Relaxed structures from a DFT study of these cases:
- a 2-atom W cluster on bare GaN(10-10)
- a single W adatom on bare GaN(10-10)
- a 3-atom W cluster on bare GaN(10-10)
- a 4-atom W cluster on bare GaN(10-10)
- a 5-atom W cluster on bare GaN(10-10)
- a 6-atom W cluster on bare GaN(10-10)

They can include metastable forms and reference structures, such as a clean host or a free molecule. Learned potentials proposed many of the starting structures, and made any amorphous part.

A slab (Ga48N48W2, net moment 2 μB), relaxed in rev-vdW-DF2 with the first 48 atoms held:
98
Lattice="10.8451 0 0 -4.9375 9.0948 0 0 0 27.6" pbc="T T F"
N 8.517 0.959 2
N 0.464 2.475 2
N 3.256 3.991 2
N 6.048 5.507 2
N -2.005 7.022 2
N 0.787 8.538 2
Ga 1.319 0.9 2.248
Ga 4.111 2.416 2.248
Ga 6.903 3.932 2.248
Ga -1.15 5.448 2.248
Ga 1.642 6.964 2.248
Ga 4.434 8.479 2.248
Ga 6.825 0.746 2.797
Ga -1.228 2.262 2.797
Ga 1.564 3.778 2.797
Ga 4.356 5.293 2.797
Ga -3.697 6.809 2.797
Ga -0.904 8.325 2.797
N 3.105 0.939 2.882
N 5.898 2.455 2.882
N -2.156 3.97 2.882
N 0.637 5.486 2.882
N 3.429 7.002 2.882
N -4.624 8.518 2.882
N 7.118 0.207 4.729
N -0.935 1.723 4.729
N 1.857 3.238 4.729
N 4.649 4.754 4.729
N -3.404 6.27 4.729
N -0.612 7.786 4.729
Ga -0.011 0.02 4.779
Ga 2.781 1.536 4.779
Ga 5.573 3.052 4.779
Ga -2.48 4.567 4.779
Ga 0.312 6.083 4.779
Ga 3.105 7.599 4.779
N 1.699 0.199 5.649
Ga 8.215 1.514 5.622
N 4.491 1.715 5.649
Ga 0.162 3.03 5.622
N 7.284 3.231 5.649
Ga 2.955 4.546 5.622
N -0.77 4.747 5.649
Ga 5.747 6.062 5.622
N 2.023 6.263 5.649
Ga -2.306 7.578 5.622
N 4.815 7.778 5.649
Ga 0.486 9.093 5.622
Ga 1.407 0.759 7.548
N 8.52 0.967 7.485
Ga 4.169 2.26 7.505
N 0.447 2.47 7.518
Ga 7.002 3.799 7.504
N 3.246 3.982 7.494
Ga -1.079 5.295 7.549
N 6.06 5.51 7.494
Ga 1.704 6.822 7.523
N -1.991 7.033 7.518
Ga 4.52 8.351 7.523
N 0.779 8.54 7.485
Ga 4.327 5.346 8.341
Ga 6.829 0.74 8.416
N 5.892 2.466 8.37
Ga 1.539 3.797 8.403
Ga -3.7 6.841 8.403
N 3.413 7.032 8.402
Ga -0.886 8.36 8.448
N 3.111 0.977 8.495
Ga 9.576 2.264 8.451
N 8.654 3.986 8.495
N 0.616 5.51 8.459
N -4.633 8.549 8.459
Ga 5.556 3.081 10.142
N 7.143 0.161 10.213
N 4.64 4.768 10.234
N 1.873 3.2 10.325
N -3.381 6.237 10.323
Ga 3.125 7.562 10.33
Ga 2.827 1.495 10.44
N 9.884 1.69 10.36
Ga 8.374 4.508 10.44
Ga 0.312 6.041 10.406
N -0.573 7.789 10.358
Ga -4.914 9.092 10.407
Ga 0.081 3.145 11.002
Ga 2.873 4.689 10.967
Ga 5.671 6.206 10.968
Ga -2.36 7.709 11.001
N 2.018 6.279 11.206
N 4.804 7.789 11.206
N 1.716 0.204 11.257
N 4.533 1.841 11.287
N 7.15 3.279 11.294
N -0.782 4.735 11.256
Ga 0.607 9.001 11.347
Ga 8.229 1.355 11.365
W 6.087 2.119 12.557
W 6.026 2.205 14.824

A slab (Ga48N48W3, net moment 2 μB), relaxed in r2SCAN+rVV10 with the first 48 atoms held:
99
Lattice="10.8451 0 0 -4.9375 9.0948 0 0 0 27.6" pbc="T T F"
N 8.517 0.959 2
N 0.464 2.475 2
N 3.256 3.991 2
N 6.048 5.507 2
N -2.005 7.022 2
N 0.787 8.538 2
Ga 1.319 0.9 2.248
Ga 4.111 2.416 2.248
Ga 6.903 3.932 2.248
Ga -1.15 5.448 2.248
Ga 1.642 6.964 2.248
Ga 4.434 8.479 2.248
Ga 6.825 0.746 2.797
Ga -1.228 2.262 2.797
Ga 1.564 3.778 2.797
Ga 4.356 5.293 2.797
Ga -3.697 6.809 2.797
Ga -0.904 8.325 2.797
N 3.105 0.939 2.882
N 5.898 2.455 2.882
N -2.156 3.97 2.882
N 0.637 5.486 2.882
N 3.429 7.002 2.882
N -4.624 8.518 2.882
N 7.118 0.207 4.729
N -0.935 1.723 4.729
N 1.857 3.238 4.729
N 4.649 4.754 4.729
N -3.404 6.27 4.729
N -0.612 7.786 4.729
Ga -0.011 0.02 4.779
Ga 2.781 1.536 4.779
Ga 5.573 3.052 4.779
Ga -2.48 4.567 4.779
Ga 0.312 6.083 4.779
Ga 3.105 7.599 4.779
N 1.699 0.199 5.649
Ga 8.215 1.514 5.622
N 4.491 1.715 5.649
Ga 0.162 3.03 5.622
N 7.284 3.231 5.649
Ga 2.955 4.546 5.622
N -0.77 4.747 5.649
Ga 5.747 6.062 5.622
N 2.023 6.263 5.649
Ga -2.306 7.578 5.622
N 4.815 7.778 5.649
Ga 0.486 9.093 5.622
Ga 1.396 0.759 7.51
N 8.526 0.961 7.48
Ga 4.175 2.288 7.491
N 0.481 2.485 7.489
Ga 6.974 3.809 7.49
N 3.259 3.995 7.467
Ga -1.073 5.306 7.51
N 6.041 5.507 7.467
Ga 1.717 6.811 7.509
N -2.022 7.013 7.487
Ga 4.521 8.333 7.508
N 0.78 8.532 7.48
Ga 6.826 0.745 8.336
Ga -1.222 2.283 8.349
Ga -0.926 8.333 8.349
N 3.114 0.965 8.417
N 5.899 2.455 8.395
Ga 1.582 3.828 8.401
N 8.662 3.975 8.419
Ga 4.324 5.351 8.383
N 0.613 5.511 8.408
Ga 7.097 6.824 8.396
N 3.402 7.052 8.383
N -4.634 8.552 8.407
N 7.14 0.167 10.246
Ga 5.541 3.105 10.18
N 4.638 4.773 10.162
Ga 2.726 1.506 10.288
N -0.911 1.687 10.26
N 1.885 3.232 10.26
Ga -2.416 4.604 10.284
N 7.436 6.243 10.254
Ga 3.167 7.482 10.336
N -0.596 7.744 10.257
Ga 0.385 6.021 10.352
Ga 5.909 9.019 10.352
Ga 5.387 0.057 10.884
Ga 8.186 1.574 10.886
Ga 0.118 3.168 10.883
Ga -2.396 7.694 10.88
N 1.71 0.192 11.15
N 4.822 7.75 11.149
N 4.512 1.683 11.192
N 7.303 3.2 11.209
N -0.768 4.733 11.154
N 2.038 6.247 11.151
Ga 2.973 4.632 11.34
Ga 5.669 6.083 11.313
W 4.359 2.929 12.802
W 6.407 4.039 12.806
W 5.261 3.549 14.932

A slab (Ga48N48W3, net moment 2 μB), relaxed in r2SCAN+rVV10 with the first 48 atoms held:
99
Lattice="10.8451 0 0 -4.9375 9.0948 0 0 0 27.6" pbc="T T F"
N 8.517 0.959 2
N 0.464 2.475 2
N 3.256 3.991 2
N 6.048 5.507 2
N -2.005 7.022 2
N 0.787 8.538 2
Ga 1.319 0.9 2.248
Ga 4.111 2.416 2.248
Ga 6.903 3.932 2.248
Ga -1.15 5.448 2.248
Ga 1.642 6.964 2.248
Ga 4.434 8.479 2.248
Ga 6.825 0.746 2.797
Ga -1.228 2.262 2.797
Ga 1.564 3.778 2.797
Ga 4.356 5.293 2.797
Ga -3.697 6.809 2.797
Ga -0.904 8.325 2.797
N 3.105 0.939 2.882
N 5.898 2.455 2.882
N -2.156 3.97 2.882
N 0.637 5.486 2.882
N 3.429 7.002 2.882
N -4.624 8.518 2.882
N 7.118 0.207 4.729
N -0.935 1.723 4.729
N 1.857 3.238 4.729
N 4.649 4.754 4.729
N -3.404 6.27 4.729
N -0.612 7.786 4.729
Ga -0.011 0.02 4.779
Ga 2.781 1.536 4.779
Ga 5.573 3.052 4.779
Ga -2.48 4.567 4.779
Ga 0.312 6.083 4.779
Ga 3.105 7.599 4.779
N 1.699 0.199 5.649
Ga 8.215 1.514 5.622
N 4.491 1.715 5.649
Ga 0.162 3.03 5.622
N 7.284 3.231 5.649
Ga 2.955 4.546 5.622
N -0.77 4.747 5.649
Ga 5.747 6.062 5.622
N 2.023 6.263 5.649
Ga -2.306 7.578 5.622
N 4.815 7.778 5.649
Ga 0.486 9.093 5.622
Ga 1.396 0.759 7.512
N 8.522 0.961 7.463
Ga 4.178 2.272 7.488
N 0.448 2.469 7.499
Ga 6.987 3.797 7.488
N 3.247 3.985 7.48
Ga -1.074 5.306 7.512
N 6.058 5.511 7.48
Ga 1.711 6.824 7.505
N -1.992 7.032 7.499
Ga 4.514 8.346 7.505
N 0.783 8.535 7.464
Ga 4.334 5.334 8.327
Ga 6.817 0.761 8.356
N 3.105 0.966 8.415
Ga 9.576 2.259 8.407
N 5.886 2.476 8.355
Ga 1.534 3.808 8.357
N 8.667 3.985 8.415
N 0.616 5.513 8.415
Ga -3.706 6.851 8.357
N 3.417 7.024 8.376
Ga -0.88 8.357 8.406
N -4.636 8.55 8.416
N 7.128 0.188 10.14
Ga 5.591 3.019 10.186
N 4.665 4.726 10.208
Ga 2.78 1.484 10.296
N 9.881 1.684 10.299
N 1.866 3.203 10.265
Ga -2.436 4.539 10.297
N -3.379 6.244 10.264
Ga 3.115 7.582 10.286
N -0.564 7.788 10.298
Ga 0.324 6.054 10.353
Ga -4.93 9.089 10.353
Ga 0.068 3.144 10.902
Ga 2.886 4.686 10.879
Ga 5.668 6.195 10.881
Ga -2.35 7.719 10.902
N 4.504 1.737 11.114
N 7.255 3.236 11.117
N 2.035 6.264 11.119
N 4.807 7.769 11.12
N 1.712 0.198 11.159
N -0.776 4.735 11.158
Ga 8.183 1.381 11.257
Ga 0.615 9.049 11.252
W 4.906 1.814 13.069
W 6.967 2.926 13.068
W 6.878 0.617 13.508

A slab (Ga48N48W3), relaxed in r2SCAN+rVV10 with the first 48 atoms held:
99
Lattice="10.8451 0 0 -4.9375 9.0948 0 0 0 27.6" pbc="T T F"
N 8.517 0.959 2
N 0.464 2.475 2
N 3.256 3.991 2
N 6.048 5.507 2
N -2.005 7.022 2
N 0.787 8.538 2
Ga 1.319 0.9 2.248
Ga 4.111 2.416 2.248
Ga 6.903 3.932 2.248
Ga -1.15 5.448 2.248
Ga 1.642 6.964 2.248
Ga 4.434 8.479 2.248
Ga 6.825 0.746 2.797
Ga -1.228 2.262 2.797
Ga 1.564 3.778 2.797
Ga 4.356 5.293 2.797
Ga -3.697 6.809 2.797
Ga -0.904 8.325 2.797
N 3.105 0.939 2.882
N 5.898 2.455 2.882
N -2.156 3.97 2.882
N 0.637 5.486 2.882
N 3.429 7.002 2.882
N -4.624 8.518 2.882
N 7.118 0.207 4.729
N -0.935 1.723 4.729
N 1.857 3.238 4.729
N 4.649 4.754 4.729
N -3.404 6.27 4.729
N -0.612 7.786 4.729
Ga -0.011 0.02 4.779
Ga 2.781 1.536 4.779
Ga 5.573 3.052 4.779
Ga -2.48 4.567 4.779
Ga 0.312 6.083 4.779
Ga 3.105 7.599 4.779
N 1.699 0.199 5.649
Ga 8.215 1.514 5.622
N 4.491 1.715 5.649
Ga 0.162 3.03 5.622
N 7.284 3.231 5.649
Ga 2.955 4.546 5.622
N -0.77 4.747 5.649
Ga 5.747 6.062 5.622
N 2.023 6.263 5.649
Ga -2.306 7.578 5.622
N 4.815 7.778 5.649
Ga 0.486 9.093 5.622
Ga 1.402 0.759 7.531
N 8.525 0.966 7.462
Ga 4.166 2.264 7.485
N 0.457 2.474 7.495
Ga 7 3.803 7.485
N 3.249 3.982 7.478
Ga -1.077 5.301 7.531
N 6.06 5.508 7.478
Ga 1.701 6.823 7.498
N -2 7.027 7.495
Ga 4.52 8.353 7.498
N 0.777 8.535 7.462
Ga 6.817 0.76 8.349
N 5.886 2.476 8.333
Ga 4.337 5.329 8.313
N 3.423 7.013 8.348
N 3.107 0.978 8.45
Ga 9.583 2.278 8.391
Ga 1.544 3.804 8.366
N 0.625 5.513 8.428
Ga -3.708 6.84 8.366
Ga -0.9 8.363 8.391
N 6.205 8.542 8.428
N 8.656 3.991 8.45
N 7.143 0.16 10.114
Ga 5.574 3.051 10.122
N 4.651 4.751 10.208
Ga 3.119 7.573 10.216
N -0.922 1.714 10.262
N 1.889 3.22 10.28
N 7.439 6.233 10.28
N -0.612 7.77 10.262
Ga 0.008 0.005 10.363
Ga 2.831 1.506 10.386
Ga 8.364 4.509 10.386
Ga 0.315 6.06 10.363
Ga 0.093 3.168 10.904
Ga 2.88 4.709 10.903
Ga 5.65 6.213 10.903
Ga -2.384 7.711 10.904
N 1.711 0.202 11.159
Ga 8.255 1.441 11.185
N 4.563 1.771 11.198
N 7.198 3.202 11.199
N -0.779 4.739 11.159
N 2.036 6.306 11.161
N 4.771 7.791 11.161
Ga 0.526 9.02 11.186
W 6.119 2.046 12.574
W 2.369 8.955 12.967
W 6.552 1.251 14.689

A slab (Ga48N48W3), relaxed in r2SCAN+rVV10 with the first 48 atoms held:
99
Lattice="10.8451 0 0 -4.9375 9.0948 0 0 0 27.6" pbc="T T F"
N 8.517 0.959 2
N 0.464 2.475 2
N 3.256 3.991 2
N 6.048 5.507 2
N -2.005 7.022 2
N 0.787 8.538 2
Ga 1.319 0.9 2.248
Ga 4.111 2.416 2.248
Ga 6.903 3.932 2.248
Ga -1.15 5.448 2.248
Ga 1.642 6.964 2.248
Ga 4.434 8.479 2.248
Ga 6.825 0.746 2.797
Ga -1.228 2.262 2.797
Ga 1.564 3.778 2.797
Ga 4.356 5.293 2.797
Ga -3.697 6.809 2.797
Ga -0.904 8.325 2.797
N 3.105 0.939 2.882
N 5.898 2.455 2.882
N -2.156 3.97 2.882
N 0.637 5.486 2.882
N 3.429 7.002 2.882
N -4.624 8.518 2.882
N 7.118 0.207 4.729
N -0.935 1.723 4.729
N 1.857 3.238 4.729
N 4.649 4.754 4.729
N -3.404 6.27 4.729
N -0.612 7.786 4.729
Ga -0.011 0.02 4.779
Ga 2.781 1.536 4.779
Ga 5.573 3.052 4.779
Ga -2.48 4.567 4.779
Ga 0.312 6.083 4.779
Ga 3.105 7.599 4.779
N 1.699 0.199 5.649
Ga 8.215 1.514 5.622
N 4.491 1.715 5.649
Ga 0.162 3.03 5.622
N 7.284 3.231 5.649
Ga 2.955 4.546 5.622
N -0.77 4.747 5.649
Ga 5.747 6.062 5.622
N 2.023 6.263 5.649
Ga -2.306 7.578 5.622
N 4.815 7.778 5.649
Ga 0.486 9.093 5.622
Ga 1.378 0.76 7.497
N 8.522 0.964 7.496
Ga 4.196 2.29 7.497
N 0.453 2.472 7.463
Ga 6.986 3.791 7.53
N 3.264 3.998 7.463
Ga -1.095 5.296 7.485
N 6.041 5.505 7.496
Ga 1.739 6.834 7.485
N -2.012 7.013 7.478
Ga 4.507 8.333 7.53
N 0.799 8.54 7.478
N 3.099 0.951 8.348
Ga 1.557 3.791 8.35
N 0.625 5.507 8.332
Ga -0.924 8.362 8.312
Ga 6.814 0.777 8.366
Ga -1.223 2.299 8.392
N 5.882 2.48 8.428
Ga 4.322 5.309 8.392
Ga 7.128 6.836 8.366
N -4.637 8.545 8.428
N -2.154 4.01 8.45
N 3.395 7.022 8.45
N 1.882 3.192 10.116
Ga 0.312 6.084 10.118
Ga 2.795 1.51 10.218
N -0.61 7.783 10.207
N 7.117 0.17 10.28
N 9.911 1.708 10.265
N 4.661 4.745 10.265
N -3.372 6.251 10.28
Ga 5.592 3.037 10.362
Ga -2.43 4.537 10.384
Ga 3.104 7.541 10.385
Ga 5.899 9.091 10.362
Ga 5.328 0.149 10.902
Ga 8.138 1.648 10.904
Ga 5.677 6.2 10.905
Ga -2.381 7.74 10.902
N 1.712 0.242 11.159
N 4.449 1.727 11.159
Ga 0.204 2.957 11.19
N 7.296 3.234 11.159
Ga 2.993 4.471 11.19
N -0.699 4.805 11.197
N 1.935 6.235 11.198
N 4.806 7.77 11.16
W 0.853 5.086 12.57
W 2.038 2.902 12.985
W 1.276 4.301 14.694

A slab (Ga48N48W3, net moment 2 μB), relaxed in PBEsol with the first 48 atoms held:
99
Lattice="10.8451 0 0 -4.9375 9.0948 0 0 0 27.6" pbc="T T F"
N 8.517 0.959 2
N 0.464 2.475 2
N 3.256 3.991 2
N 6.048 5.507 2
N -2.005 7.022 2
N 0.787 8.538 2
Ga 1.319 0.9 2.248
Ga 4.111 2.416 2.248
Ga 6.903 3.932 2.248
Ga -1.15 5.448 2.248
Ga 1.642 6.964 2.248
Ga 4.434 8.479 2.248
Ga 6.825 0.746 2.797
Ga -1.228 2.262 2.797
Ga 1.564 3.778 2.797
Ga 4.356 5.293 2.797
Ga -3.697 6.809 2.797
Ga -0.904 8.325 2.797
N 3.105 0.939 2.882
N 5.898 2.455 2.882
N -2.156 3.97 2.882
N 0.637 5.486 2.882
N 3.429 7.002 2.882
N -4.624 8.518 2.882
N 7.118 0.207 4.729
N -0.935 1.723 4.729
N 1.857 3.238 4.729
N 4.649 4.754 4.729
N -3.404 6.27 4.729
N -0.612 7.786 4.729
Ga -0.011 0.02 4.779
Ga 2.781 1.536 4.779
Ga 5.573 3.052 4.779
Ga -2.48 4.567 4.779
Ga 0.312 6.083 4.779
Ga 3.105 7.599 4.779
N 1.699 0.199 5.649
Ga 8.215 1.514 5.622
N 4.491 1.715 5.649
Ga 0.162 3.03 5.622
N 7.284 3.231 5.649
Ga 2.955 4.546 5.622
N -0.77 4.747 5.649
Ga 5.747 6.062 5.622
N 2.023 6.263 5.649
Ga -2.306 7.578 5.622
N 4.815 7.778 5.649
Ga 0.486 9.093 5.622
Ga 1.397 0.759 7.516
N 8.521 0.962 7.468
Ga 4.178 2.273 7.492
N 0.448 2.47 7.502
Ga 6.986 3.797 7.492
N 3.247 3.986 7.483
Ga -1.074 5.305 7.516
N 6.057 5.512 7.483
Ga 1.71 6.824 7.509
N -1.992 7.033 7.502
Ga 4.514 8.346 7.509
N 0.783 8.536 7.468
Ga 4.333 5.336 8.336
Ga 6.817 0.761 8.365
N 3.106 0.967 8.424
Ga 9.577 2.258 8.415
N 5.885 2.477 8.365
Ga 1.535 3.808 8.366
N 8.666 3.985 8.424
N 0.616 5.514 8.423
Ga -3.706 6.85 8.366
N 3.415 7.028 8.387
Ga -0.88 8.356 8.415
N -4.636 8.55 8.424
N 7.126 0.192 10.155
Ga 5.591 3.02 10.199
N 4.664 4.727 10.218
Ga 2.781 1.482 10.308
N 9.88 1.682 10.308
N 1.867 3.202 10.275
Ga -2.435 4.538 10.308
N -3.379 6.242 10.275
Ga 3.114 7.582 10.3
N -0.562 7.788 10.308
Ga 0.324 6.052 10.362
Ga -4.929 9.089 10.362
Ga 0.066 3.148 10.906
Ga 2.884 4.689 10.889
Ga 5.665 6.199 10.89
Ga -2.352 7.723 10.906
N 4.504 1.738 11.133
N 7.256 3.233 11.135
N 2.031 6.269 11.142
N 4.805 7.775 11.142
N 1.71 0.202 11.179
N -0.777 4.738 11.179
Ga 8.187 1.379 11.272
Ga 0.613 9.045 11.271
W 4.913 1.811 13.081
W 6.974 2.926 13.082
W 6.89 0.614 13.514

A slab (Ga48N48W3, net moment 2 μB), relaxed in rev-vdW-DF2 with the first 48 atoms held:
99
Lattice="10.8451 0 0 -4.9375 9.0948 0 0 0 27.6" pbc="T T F"
N 8.517 0.959 2
N 0.464 2.475 2
N 3.256 3.991 2
N 6.048 5.507 2
N -2.005 7.022 2
N 0.787 8.538 2
Ga 1.319 0.9 2.248
Ga 4.111 2.416 2.248
Ga 6.903 3.932 2.248
Ga -1.15 5.448 2.248
Ga 1.642 6.964 2.248
Ga 4.434 8.479 2.248
Ga 6.825 0.746 2.797
Ga -1.228 2.262 2.797
Ga 1.564 3.778 2.797
Ga 4.356 5.293 2.797
Ga -3.697 6.809 2.797
Ga -0.904 8.325 2.797
N 3.105 0.939 2.882
N 5.898 2.455 2.882
N -2.156 3.97 2.882
N 0.637 5.486 2.882
N 3.429 7.002 2.882
N -4.624 8.518 2.882
N 7.118 0.207 4.729
N -0.935 1.723 4.729
N 1.857 3.238 4.729
N 4.649 4.754 4.729
N -3.404 6.27 4.729
N -0.612 7.786 4.729
Ga -0.011 0.02 4.779
Ga 2.781 1.536 4.779
Ga 5.573 3.052 4.779
Ga -2.48 4.567 4.779
Ga 0.312 6.083 4.779
Ga 3.105 7.599 4.779
N 1.699 0.199 5.649
Ga 8.215 1.514 5.622
N 4.491 1.715 5.649
Ga 0.162 3.03 5.622
N 7.284 3.231 5.649
Ga 2.955 4.546 5.622
N -0.77 4.747 5.649
Ga 5.747 6.062 5.622
N 2.023 6.263 5.649
Ga -2.306 7.578 5.622
N 4.815 7.778 5.649
Ga 0.486 9.093 5.622
Ga 1.399 0.756 7.535
N 8.52 0.962 7.484
Ga 4.179 2.269 7.51
N 0.448 2.471 7.516
Ga 6.989 3.794 7.51
N 3.247 3.987 7.497
Ga -1.073 5.302 7.536
N 6.057 5.512 7.497
Ga 1.711 6.821 7.527
N -1.993 7.033 7.516
Ga 4.516 8.343 7.527
N 0.783 8.537 7.484
Ga 6.82 0.755 8.403
Ga 9.581 2.254 8.449
N 5.886 2.475 8.397
Ga 1.537 3.804 8.4
Ga 4.336 5.331 8.37
Ga -3.704 6.846 8.4
N 3.414 7.028 8.422
Ga -0.879 8.352 8.449
N 3.106 0.967 8.463
N 8.666 3.985 8.463
N 0.615 5.514 8.462
N -4.636 8.551 8.462
N 7.125 0.192 10.208
Ga 5.595 3.012 10.243
N 1.866 3.202 10.321
N 4.666 4.724 10.262
N -3.378 6.243 10.321
Ga 3.116 7.577 10.348
Ga 2.785 1.48 10.361
N 9.879 1.682 10.356
Ga -2.435 4.533 10.362
Ga 0.325 6.048 10.417
N -0.562 7.789 10.355
Ga -4.926 9.086 10.416
Ga 0.071 3.139 10.996
Ga 2.891 4.679 10.977
Ga 5.67 6.188 10.977
Ga -2.347 7.714 10.996
N 4.506 1.746 11.209
N 7.249 3.236 11.21
N 2.032 6.269 11.217
N 4.804 7.774 11.217
N 1.711 0.206 11.258
Ga 8.192 1.37 11.35
N -0.781 4.74 11.258
Ga 0.618 9.036 11.349
W 4.901 1.818 13.168
W 6.975 2.941 13.169
W 6.892 0.614 13.608

A slab (Ga48N48W3, net moment 0.5 μB), relaxed in PBEsol with the first 48 atoms held:
99
Lattice="10.8451 0 0 -4.9375 9.0948 0 0 0 27.6" pbc="T T F"
N 8.517 0.959 2
N 0.464 2.475 2
N 3.256 3.991 2
N 6.048 5.507 2
N -2.005 7.022 2
N 0.787 8.538 2
Ga 1.319 0.9 2.248
Ga 4.111 2.416 2.248
Ga 6.903 3.932 2.248
Ga -1.15 5.448 2.248
Ga 1.642 6.964 2.248
Ga 4.434 8.479 2.248
Ga 6.825 0.746 2.797
Ga -1.228 2.262 2.797
Ga 1.564 3.778 2.797
Ga 4.356 5.293 2.797
Ga -3.697 6.809 2.797
Ga -0.904 8.325 2.797
N 3.105 0.939 2.882
N 5.898 2.455 2.882
N -2.156 3.97 2.882
N 0.637 5.486 2.882
N 3.429 7.002 2.882
N -4.624 8.518 2.882
N 7.118 0.207 4.729
N -0.935 1.723 4.729
N 1.857 3.238 4.729
N 4.649 4.754 4.729
N -3.404 6.27 4.729
N -0.612 7.786 4.729
Ga -0.011 0.02 4.779
Ga 2.781 1.536 4.779
Ga 5.573 3.052 4.779
Ga -2.48 4.567 4.779
Ga 0.312 6.083 4.779
Ga 3.105 7.599 4.779
N 1.699 0.199 5.649
Ga 8.215 1.514 5.622
N 4.491 1.715 5.649
Ga 0.162 3.03 5.622
N 7.284 3.231 5.649
Ga 2.955 4.546 5.622
N -0.77 4.747 5.649
Ga 5.747 6.062 5.622
N 2.023 6.263 5.649
Ga -2.306 7.578 5.622
N 4.815 7.778 5.649
Ga 0.486 9.093 5.622
Ga 1.403 0.758 7.54
N 8.531 0.971 7.465
Ga 4.168 2.263 7.496
N 0.467 2.48 7.503
Ga 7 3.8 7.496
N 3.25 3.977 7.487
Ga -1.077 5.3 7.54
N 6.063 5.504 7.487
Ga 1.693 6.818 7.486
N -2.011 7.022 7.503
Ga 4.529 8.357 7.486
N 0.769 8.533 7.465
Ga 6.806 0.781 8.319
Ga 4.354 5.297 8.33
N 3.437 6.987 8.311
Ga 9.593 2.294 8.384
N 5.877 2.493 8.378
Ga 1.555 3.804 8.387
Ga 7.131 6.831 8.388
Ga -0.918 8.363 8.384
N 3.103 0.986 8.481
N 8.652 3.998 8.481
N 0.633 5.517 8.458
N 6.197 8.538 8.459
N 7.151 0.146 10.068
Ga 3.126 7.559 10.112
Ga 5.58 3.038 10.21
N -0.886 1.734 10.25
N 1.91 3.252 10.328
N 4.647 4.759 10.266
N 7.401 6.233 10.328
N -0.648 7.751 10.25
Ga 0.004 0.016 10.383
Ga 2.841 1.516 10.429
Ga 8.349 4.507 10.429
Ga 0.307 6.069 10.383
Ga 0.103 3.193 10.926
Ga -2.411 7.716 10.926
Ga 2.87 4.764 10.966
Ga 5.61 6.252 10.966
Ga 8.281 1.465 11.101
Ga 0.492 9.011 11.101
N 1.7 0.216 11.203
N -0.784 4.755 11.203
N 2.034 6.404 11.235
N 4.689 7.846 11.235
N 4.591 1.731 11.271
N 7.216 3.156 11.271
W 6.244 1.817 12.649
W 2.502 8.708 12.611
W 6.818 0.759 14.592

A slab (Ga48N48W3, net moment 0.5 μB), relaxed in rev-vdW-DF2 with the first 48 atoms held:
99
Lattice="10.8451 0 0 -4.9375 9.0948 0 0 0 27.6" pbc="T T F"
N 8.517 0.959 2
N 0.464 2.475 2
N 3.256 3.991 2
N 6.048 5.507 2
N -2.005 7.022 2
N 0.787 8.538 2
Ga 1.319 0.9 2.248
Ga 4.111 2.416 2.248
Ga 6.903 3.932 2.248
Ga -1.15 5.448 2.248
Ga 1.642 6.964 2.248
Ga 4.434 8.479 2.248
Ga 6.825 0.746 2.797
Ga -1.228 2.262 2.797
Ga 1.564 3.778 2.797
Ga 4.356 5.293 2.797
Ga -3.697 6.809 2.797
Ga -0.904 8.325 2.797
N 3.105 0.939 2.882
N 5.898 2.455 2.882
N -2.156 3.97 2.882
N 0.637 5.486 2.882
N 3.429 7.002 2.882
N -4.624 8.518 2.882
N 7.118 0.207 4.729
N -0.935 1.723 4.729
N 1.857 3.238 4.729
N 4.649 4.754 4.729
N -3.404 6.27 4.729
N -0.612 7.786 4.729
Ga -0.011 0.02 4.779
Ga 2.781 1.536 4.779
Ga 5.573 3.052 4.779
Ga -2.48 4.567 4.779
Ga 0.312 6.083 4.779
Ga 3.105 7.599 4.779
N 1.699 0.199 5.649
Ga 8.215 1.514 5.622
N 4.491 1.715 5.649
Ga 0.162 3.03 5.622
N 7.284 3.231 5.649
Ga 2.955 4.546 5.622
N -0.77 4.747 5.649
Ga 5.747 6.062 5.622
N 2.023 6.263 5.649
Ga -2.306 7.578 5.622
N 4.815 7.778 5.649
Ga 0.486 9.093 5.622
N 8.532 0.971 7.478
Ga 4.169 2.259 7.514
N 0.467 2.48 7.518
Ga 7.003 3.798 7.514
N 3.249 3.979 7.5
N 6.062 5.506 7.501
Ga 1.696 6.813 7.506
N -2.011 7.023 7.518
Ga 4.531 8.353 7.506
N 0.769 8.532 7.478
Ga 1.404 0.755 7.56
Ga -1.074 5.297 7.561
Ga 6.81 0.774 8.349
Ga 9.597 2.288 8.419
N 5.878 2.49 8.408
Ga 1.559 3.8 8.425
Ga 4.356 5.294 8.367
Ga 7.133 6.826 8.425
N 3.436 6.989 8.353
Ga -0.916 8.357 8.419
N 3.103 0.984 8.518
N 8.653 3.997 8.518
N 0.633 5.516 8.495
N 6.198 8.537 8.495
N 7.148 0.15 10.112
Ga 3.128 7.556 10.171
N -0.887 1.729 10.298
Ga 5.584 3.032 10.251
N 4.649 4.755 10.309
N -0.644 7.749 10.299
Ga 0.008 0.006 10.437
N 1.91 3.249 10.375
Ga 0.314 6.06 10.437
N 7.404 6.231 10.375
Ga 2.842 1.512 10.483
Ga 8.352 4.503 10.483
Ga 0.109 3.177 11.02
Ga -2.4 7.703 11.02
Ga 2.884 4.744 11.072
Ga 5.619 6.229 11.072
Ga 8.281 1.452 11.17
Ga 0.502 9.005 11.17
N 1.701 0.214 11.281
N 4.594 1.732 11.335
N 7.214 3.154 11.335
N -0.783 4.753 11.281
N 2.038 6.398 11.307
N 4.692 7.839 11.307
W 6.235 1.833 12.742
W 2.498 8.717 12.735
W 6.8 0.793 14.711
